Relaxed point defects in CuNbO3 (C2/m)

Each is one defect in a periodic cell, named by the atoms that it adds and removes. Nearby atoms may have rearranged, and its site needn't be the most stable one. Unless it was free, the lattice is the bulk crystal's, which may come from another functional.

Cr in place of one Cu atom (CrCu15Nb16O48, charge +1, atomic moments summing to 3.5 μB), loosely relaxed in r2SCAN:
80
Lattice="0.0827 -8.5512 -6.7457 -0.0827 -8.5512 6.7457 -9.4621 0 -6.7852" pbc="T T T"
O -8.174 -8.581 -10.498
Nb -9.375 -6.849 -10.18
O -5.873 -9.929 -9.362
O -5.914 -7.138 -9.401
Nb -6.994 -8.544 -8.535
O -8.512 -7.123 -8.381
O -8.492 -9.956 -8.347
Cu -6.816 -4.286 -8.231
Cu -6.798 -12.939 -8.134
Cr -9.455 -14.563 -6.753
Cu -4.689 -11.51 -6.806
O -6.371 -8.498 -6.832
Cu -9.45 -1.417 -6.772
O -7.963 -13.195 -6.736
O -2.98 -8.561 -6.697
Cu -4.713 -5.616 -6.745
O -7.722 -4.297 -6.676
Cu -7.362 -8.489 -5.337
Cu -7.324 -0.119 -5.31
O -5.607 -14.244 -5.208
O -5.627 -11.409 -5.222
O -0.797 -7.143 -5.248
O -5.653 -5.71 -5.154
O -5.668 -2.882 -5.156
Nb -7.064 -12.816 -5.086
O -0.838 -9.987 -5.132
Nb -2.308 -8.541 -5.016
Nb -7.166 -4.306 -4.947
O -8.241 -11.452 -4.302
O -8.209 -14.209 -4.208
O -3.461 -9.95 -4.16
O -3.462 -7.19 -4.15
O -8.268 -5.71 -4.127
O -8.295 -2.934 -4.1
O -8.278 -8.536 -3.753
O -3.491 -4.288 -3.809
O -3.458 -12.823 -3.704
Nb -4.712 -14.554 -3.42
Nb -4.748 -11.065 -3.389
Nb -9.478 -10.288 -3.446
Nb -4.726 -6.015 -3.397
Nb -4.714 -2.562 -3.409
Nb 0.007 -10.29 -3.308
O -6.007 -12.812 -3.092
O -1.191 -8.537 -3.023
O -5.97 -4.284 -2.988
O -6.002 -9.897 -2.664
O -1.188 -5.661 -2.677
O -1.191 -2.909 -2.665
O -1.254 -14.182 -2.598
O -6.013 -7.142 -2.593
O -1.25 -11.436 -2.47
Nb -7.162 -8.512 -1.769
Nb -2.306 -4.298 -1.8
Nb -2.415 -12.83 -1.691
O -3.86 -14.243 -1.589
O -3.856 -11.403 -1.578
O -8.618 -9.986 -1.642
O -3.788 -5.705 -1.626
O -3.793 -2.88 -1.63
O -8.684 -7.129 -1.526
Cu -2.167 -0.079 -1.491
Cu -2.103 -8.492 -1.434
O -1.492 -13.213 -0.057
O -6.487 -8.597 -0.089
O -1.686 -4.301 -0.091
Cu -4.791 -11.499 0.007
Cu 0 -9.807 -0.002
O -3.165 -8.519 0.02
Cu -0.003 -7.181 0
Cu -4.745 -5.617 -0.045
Cu -2.661 -12.966 1.338
Cu -2.634 -4.292 1.441
O -0.965 -9.966 1.558
O -0.971 -7.119 1.587
Nb -2.433 -8.557 1.684
O -3.559 -9.93 2.565
O -3.547 -7.187 2.612
Nb -0.107 -6.854 3.416
O -1.286 -8.581 3.717

Cr in place of one Cu atom (CrCu15Nb16O48, charge -1, atomic moments summing to 3.4 μB), loosely relaxed in r2SCAN:
80
Lattice="0.0827 -8.5512 -6.7457 -0.0827 -8.5512 6.7457 -9.4621 0 -6.7852" pbc="T T T"
O -8.144 -8.548 -10.664
Nb -9.337 -6.857 -10.272
O -5.96 -9.85 -9.651
O -5.872 -7.153 -9.392
Nb -6.999 -8.514 -8.572
O -8.51 -9.98 -8.431
O -8.527 -7.168 -8.428
Cu -6.775 -12.715 -8.18
Cu -2.042 -8.578 -8.164
Cu -6.801 -4.296 -8.18
O -6.334 -8.625 -6.874
O -7.857 -12.691 -6.75
Cu -9.43 -9.885 -6.825
Cu -9.458 -7.238 -6.826
Cu -4.652 -11.423 -6.74
O -3.096 -8.604 -6.693
Cu -4.684 -5.566 -6.739
O -7.779 -4.377 -6.677
Cu -7.334 -8.582 -5.368
O -5.591 -14.19 -5.203
O -5.598 -11.34 -5.153
O -0.933 -9.962 -5.173
O -0.954 -7.122 -5.177
O -5.644 -5.648 -5.152
O -5.708 -2.72 -5.226
Nb -7.114 -12.778 -5.082
Nb -2.42 -8.559 -5
Nb -7.165 -4.3 -4.967
Cr -6.901 -1.09 -4.932
O -8.174 -2.692 -4.285
O -8.226 -14.175 -4.246
O -8.207 -11.434 -4.153
O -3.486 -9.916 -4.087
O -3.544 -7.178 -4.132
O -8.302 -5.554 -4.064
O -8.214 -8.514 -3.751
O -3.479 -4.285 -3.766
O -3.475 -12.793 -3.742
Nb -9.484 -10.248 -3.474
Nb -4.708 -14.52 -3.443
Nb -4.771 -11.103 -3.343
Nb -0.052 -10.238 -3.336
Nb -4.773 -5.999 -3.316
Nb -4.625 -2.561 -3.328
O -5.973 -12.787 -3.011
O -1.213 -8.578 -3.009
O -5.977 -4.234 -3.04
O -1.187 -11.544 -2.669
O -1.187 -2.918 -2.705
O -1.26 -14.246 -2.589
O -1.118 -5.661 -2.648
O -5.984 -9.894 -2.54
O -6.008 -7.128 -2.464
Nb -2.223 -4.308 -1.829
Nb -2.366 -12.865 -1.72
Nb -7.179 -8.567 -1.678
O -3.835 -14.239 -1.587
O -3.782 -11.393 -1.579
O -8.655 -9.966 -1.617
O -8.636 -7.141 -1.592
O -3.798 -5.664 -1.618
O -3.805 -2.792 -1.591
Cu -2.103 -8.535 -1.406
O -1.598 -12.84 -0.064
O -1.666 -4.229 -0.092
Cu -0.147 -1.36 -0.051
Cu -0.152 -15.748 -0.048
Cu -4.765 -11.469 -0.017
O -3.204 -8.498 0.016
Cu -4.73 -5.499 -0.03
O -6.748 -8.754 0.088
Cu -2.674 -12.836 1.379
Cu -2.659 -4.223 1.408
O -0.905 -9.944 1.544
O -0.895 -7.113 1.572
Nb -2.446 -8.537 1.682
O -3.539 -9.923 2.561
O -3.551 -7.186 2.603
Nb -0.093 -6.865 3.38
O -1.293 -8.54 3.736

Cr in place of one Cu atom (CrCu15Nb16O48, charge +5, atomic moments summing to 3.8 μB), loosely relaxed in r2SCAN:
80
Lattice="0.0827 -8.5512 -6.7457 -0.0827 -8.5512 6.7457 -9.4621 0 -6.7852" pbc="T T T"
O -8.102 -8.467 -10.634
Nb -9.374 -6.722 -10.08
O -5.857 -9.929 -9.493
O -5.864 -7.07 -9.311
Nb -6.859 -8.54 -8.597
O -8.4 -10.07 -8.406
O -8.476 -7.279 -8.382
Cu -6.761 -12.807 -8.154
Cu -6.726 -4.275 -8.176
O -6.344 -8.657 -6.858
Cu -4.687 -11.409 -6.813
Cu -9.394 -9.95 -6.847
Cu -9.387 -7.281 -6.775
O -7.746 -12.84 -6.666
Cu -4.76 -5.659 -6.715
O -7.746 -4.396 -6.697
O -2.873 -8.528 -6.645
Cr -8.239 -0.775 -5.45
Cu -7.337 -8.593 -5.35
Cu -2.612 -4.347 -5.33
O -5.647 -14.196 -5.163
O -5.555 -11.362 -5.18
O -0.533 -9.747 -5.231
O -5.591 -2.943 -5.235
O -0.843 -7.042 -5.051
O -5.73 -5.728 -5.117
Nb -7.13 -12.706 -4.962
Nb -7.168 -4.254 -4.977
Nb -2.374 -8.442 -4.912
O -8.135 -2.456 -4.476
O -8.191 -11.235 -4.327
O -3.254 -10.034 -4.185
O -3.574 -7.179 -4.107
O -8.258 -14.013 -3.968
O -8.37 -5.405 -3.978
O -3.459 -12.839 -3.821
O -3.53 -4.336 -3.752
O -8.202 -8.514 -3.723
Nb -4.684 -14.514 -3.48
Nb -4.655 -2.537 -3.512
Nb -4.643 -11.086 -3.407
Nb -4.869 -6.01 -3.292
Nb -0.032 -10.318 -3.166
O -5.913 -12.735 -3.014
O -1.137 -8.646 -2.981
O -6 -4.257 -3.021
O -1.272 -3.096 -2.931
O -1.133 -11.691 -2.724
O -5.906 -9.896 -2.588
O -1.313 -14.354 -2.541
O -6.048 -7.173 -2.381
O -1.236 -5.762 -2.381
Nb -7.233 -8.687 -1.841
Nb -2.385 -4.252 -1.772
Nb -2.373 -12.928 -1.674
O -8.719 -10.149 -1.724
O -3.837 -2.826 -1.668
O -3.888 -14.197 -1.562
O -3.711 -11.39 -1.616
O -8.689 -7.236 -1.57
O -3.838 -5.637 -1.571
Cu -2.086 -0.07 -1.455
Cu -2.07 -8.533 -1.403
O -1.592 -3.671 -0.162
Cu -0.368 -2.017 -0.218
Cu -4.701 -11.504 -0.055
O -1.61 -12.903 -0.023
O -3.182 -8.358 -0.004
Cu -4.76 -5.585 0.018
Cu -0.048 -15.658 0.069
O -7.084 -8.98 0.07
Cu -2.652 -4.047 1.305
O -0.95 -9.904 1.46
Nb -2.415 -8.489 1.642
O -0.875 -7.119 1.585
O -3.492 -9.943 2.471
O -3.51 -7.178 2.62
Nb -0.17 -10.305 3.293
Nb -0.058 -6.813 3.419
O -1.272 -8.606 3.7

Cr in place of one Cu atom (CrCu15Nb16O48, atomic moments summing to 4.4 μB), loosely relaxed in r2SCAN:
80
Lattice="0.0827 -8.5512 -6.7457 -0.0827 -8.5512 6.7457 -9.4621 0 -6.7852" pbc="T T T"
O -8.16 -8.588 -10.502
Nb -9.387 -6.853 -10.193
O -5.878 -9.919 -9.356
O -5.925 -7.145 -9.412
Nb -7.005 -8.531 -8.525
O -8.518 -7.124 -8.379
O -8.485 -9.957 -8.343
Cu -6.826 -4.294 -8.226
Cu -6.806 -12.957 -8.135
Cu -4.693 -11.524 -6.79
Cu -9.453 -9.809 -6.782
O -6.351 -8.472 -6.828
Cu -9.45 -1.412 -6.778
O -7.98 -13.215 -6.748
O -2.978 -8.585 -6.696
Cu -4.715 -5.613 -6.747
O -7.769 -4.307 -6.691
Cu -7.362 -8.487 -5.343
O -0.804 -7.15 -5.257
O -5.576 -14.242 -5.203
O -5.616 -11.397 -5.203
O -5.657 -5.701 -5.16
O -5.675 -2.872 -5.16
Nb -7.081 -12.826 -5.091
O -0.833 -9.99 -5.137
Nb -2.315 -8.55 -5.006
Nb -7.163 -4.302 -4.975
O -8.245 -11.449 -4.293
O -8.232 -14.204 -4.201
O -3.468 -7.184 -4.166
O -3.457 -9.947 -4.147
O -8.27 -5.678 -4.121
O -8.294 -2.941 -4.106
O -8.273 -8.526 -3.756
O -3.493 -4.286 -3.811
O -3.448 -12.824 -3.701
Nb -9.469 -10.283 -3.452
Nb -4.721 -14.546 -3.416
Nb -4.753 -11.074 -3.392
Nb -4.724 -6.013 -3.391
Nb -4.735 -2.568 -3.388
Nb 0.02 -10.285 -3.318
O -6.009 -12.816 -3.083
O -1.206 -8.547 -3.029
O -5.973 -4.28 -2.987
O -1.188 -5.656 -2.688
O -1.178 -2.927 -2.664
O -1.251 -14.186 -2.597
O -5.995 -9.893 -2.647
O -6.023 -7.145 -2.618
O -1.233 -11.432 -2.474
Nb -7.162 -8.511 -1.764
Nb -2.292 -4.29 -1.806
Nb -2.404 -12.827 -1.707
O -3.869 -14.242 -1.59
O -3.856 -11.405 -1.578
O -8.602 -9.981 -1.635
O -3.796 -5.715 -1.635
O -3.814 -2.886 -1.624
O -8.686 -7.132 -1.528
Cu -2.157 -0.087 -1.485
Cu -2.107 -8.492 -1.438
O -1.491 -13.219 -0.06
O -6.465 -8.543 -0.088
O -1.679 -4.305 -0.091
Cr -0.002 -14.579 0.02
Cu -4.786 -11.503 0.009
O -3.132 -8.513 0.037
Cu -0.008 -7.183 0
Cu -4.734 -5.618 -0.046
Cu -2.656 -12.97 1.339
Cu -7.375 -8.637 1.444
Cu -2.635 -4.299 1.436
O -0.965 -9.965 1.558
O -0.968 -7.121 1.59
Nb -2.449 -8.568 1.722
O -3.565 -9.954 2.562
O -3.549 -7.193 2.629
Nb -0.096 -6.851 3.4
O -1.292 -8.574 3.715

Cr in place of one Cu atom (CrCu15Nb16O48, charge +2, atomic moments summing to 2.6 μB), loosely relaxed in r2SCAN:
80
Lattice="0.0827 -8.5512 -6.7457 -0.0827 -8.5512 6.7457 -9.4621 0 -6.7852" pbc="T T T"
O -8.162 -8.574 -10.478
Nb -9.349 -6.826 -10.116
O -5.864 -9.945 -9.35
O -5.909 -7.14 -9.39
Nb -6.969 -8.568 -8.529
O -8.49 -7.115 -8.357
O -8.492 -9.946 -8.34
Cu -2.06 -8.6 -8.237
Cu -6.824 -4.296 -8.232
Cu -6.829 -13.061 -8.093
Cu -4.698 -11.516 -6.799
O -6.366 -8.518 -6.819
Cu -9.454 -1.405 -6.779
O -8.004 -13.403 -6.683
O -2.923 -8.513 -6.687
Cu -4.718 -5.618 -6.749
O -7.745 -4.298 -6.686
Cu -7.363 -8.481 -5.328
O -0.728 -7.062 -5.263
O -5.598 -14.236 -5.2
O -5.632 -11.425 -5.213
O -5.658 -5.701 -5.156
O -5.667 -2.888 -5.161
Nb -7.08 -12.833 -5.053
O -0.822 -9.949 -5.128
Nb -2.313 -8.534 -4.984
Nb -7.163 -4.292 -4.967
O -8.246 -11.43 -4.343
O -3.472 -9.929 -4.18
O -3.438 -7.153 -4.156
O -8.17 -14.18 -4.106
O -8.264 -5.693 -4.132
O -8.297 -2.928 -4.1
O -3.486 -4.288 -3.837
O -3.455 -12.809 -3.701
O -8.286 -8.508 -3.745
Nb -9.499 -10.282 -3.453
Nb -4.718 -14.559 -3.413
Nb -4.739 -11.074 -3.39
Nb -4.731 -6 -3.4
Nb -4.717 -2.588 -3.406
Nb 0.024 -10.281 -3.309
O -6.008 -12.798 -3.092
O -1.183 -8.503 -3.035
O -5.98 -4.289 -2.954
O -1.281 -14.162 -2.676
O -1.191 -5.649 -2.669
O -1.19 -2.908 -2.669
O -5.984 -9.898 -2.629
O -6.03 -7.129 -2.612
O -1.244 -11.415 -2.442
Nb -7.153 -8.517 -1.802
Nb -2.312 -4.293 -1.786
Nb -2.397 -12.84 -1.724
O -8.63 -9.956 -1.651
O -3.863 -14.231 -1.591
O -3.844 -11.417 -1.58
O -3.791 -5.699 -1.628
O -3.797 -2.884 -1.625
O -8.738 -7.067 -1.526
Cu -2.11 -8.471 -1.448
O -1.458 -13.395 -0.099
O -6.543 -8.514 -0.1
O -1.679 -4.3 -0.085
Cr -0.003 -14.701 0.003
Cu -4.776 -11.509 0.006
Cu 0 -9.792 0.001
O -3.163 -8.511 0.012
Cu -0.004 -7.17 -0.002
Cu -4.741 -5.622 -0.04
Cu -2.632 -13.062 1.307
Cu -7.41 -8.602 1.448
Cu -2.631 -4.292 1.444
O -0.973 -9.954 1.552
O -0.991 -7.114 1.565
Nb -2.471 -8.574 1.688
O -3.58 -9.945 2.548
O -3.551 -7.184 2.614
Nb -0.126 -6.835 3.341
O -1.297 -8.577 3.696

Cr in place of one Cu atom (CrCu15Nb16O48, charge +4, atomic moments summing to 0.8 μB), loosely relaxed in r2SCAN:
80
Lattice="0.0827 -8.5512 -6.7457 -0.0827 -8.5512 6.7457 -9.4621 0 -6.7852" pbc="T T T"
Cr -8.59 -8.555 -12.278
O -8.085 -8.552 -10.564
Nb -9.334 -10.358 -9.922
Nb -9.334 -6.744 -9.927
O -5.822 -9.989 -9.398
O -5.818 -7.109 -9.384
Nb -6.762 -8.551 -8.548
O -8.345 -9.94 -8.318
O -8.346 -7.163 -8.323
Cu -6.748 -4.247 -8.15
Cu -6.751 -12.853 -8.145
Cu -4.704 -11.429 -6.763
Cu -9.372 -9.838 -6.793
O -6.212 -8.56 -6.823
Cu -9.384 -7.253 -6.802
Cu -4.707 -5.674 -6.761
O -7.809 -12.883 -6.689
O -7.791 -4.218 -6.685
O -2.659 -8.548 -6.571
Cu -2.573 -12.596 -5.402
Cu -2.573 -4.516 -5.403
Cu -7.256 -8.563 -5.333
O -5.634 -14.17 -5.199
O -5.631 -2.94 -5.2
O -5.612 -11.355 -5.138
O -0.463 -9.834 -5.148
O -0.468 -7.277 -5.148
O -5.606 -5.759 -5.129
Nb -7.157 -12.762 -4.99
Nb -7.155 -4.338 -4.981
Nb -2.341 -8.56 -4.789
O -8.24 -11.329 -4.274
O -8.229 -5.795 -4.29
O -3.363 -10.025 -4.136
O -3.374 -7.11 -4.112
O -8.229 -14.115 -4.036
O -8.239 -3.007 -4.023
O -3.468 -12.804 -3.781
O -3.473 -4.308 -3.782
O -8.212 -8.549 -3.742
Nb -4.65 -14.521 -3.524
Nb -4.65 -2.584 -3.52
Nb -4.788 -11.093 -3.322
Nb -4.781 -6.008 -3.325
O -5.943 -12.766 -3.002
O -1.092 -8.551 -2.984
O -5.944 -4.335 -2.996
O -1.28 -14.091 -2.827
O -1.295 -2.998 -2.831
O -5.977 -9.881 -2.476
O -1.191 -11.436 -2.435
O -5.976 -7.184 -2.424
O -1.179 -5.646 -2.442
Nb -7.319 -8.537 -1.889
Nb -2.395 -12.907 -1.708
O -8.745 -10.057 -1.702
O -8.75 -7.036 -1.708
Nb -2.392 -4.196 -1.7
O -3.854 -14.251 -1.626
O -3.769 -11.435 -1.577
O -3.759 -5.661 -1.57
O -3.85 -2.846 -1.627
Cu -2.077 -8.559 -1.422
Cu -0.254 -15.021 -0.142
O -1.555 -13.423 -0.103
O -3.269 -8.558 -0.068
O -1.549 -3.687 -0.096
Cu -0.252 -2.091 -0.143
Cu -4.722 -11.549 -0.007
Cu -4.722 -5.556 -0.004
O -7.423 -8.558 0.069
O -0.978 -9.95 1.474
O -0.99 -7.144 1.468
Nb -2.453 -8.554 1.556
O -3.519 -9.931 2.513
O -3.523 -7.178 2.51
Nb -0.152 -10.294 3.31
Nb -0.153 -6.806 3.294
O -1.285 -8.549 3.658
Cu -2.088 -8.545 5.3
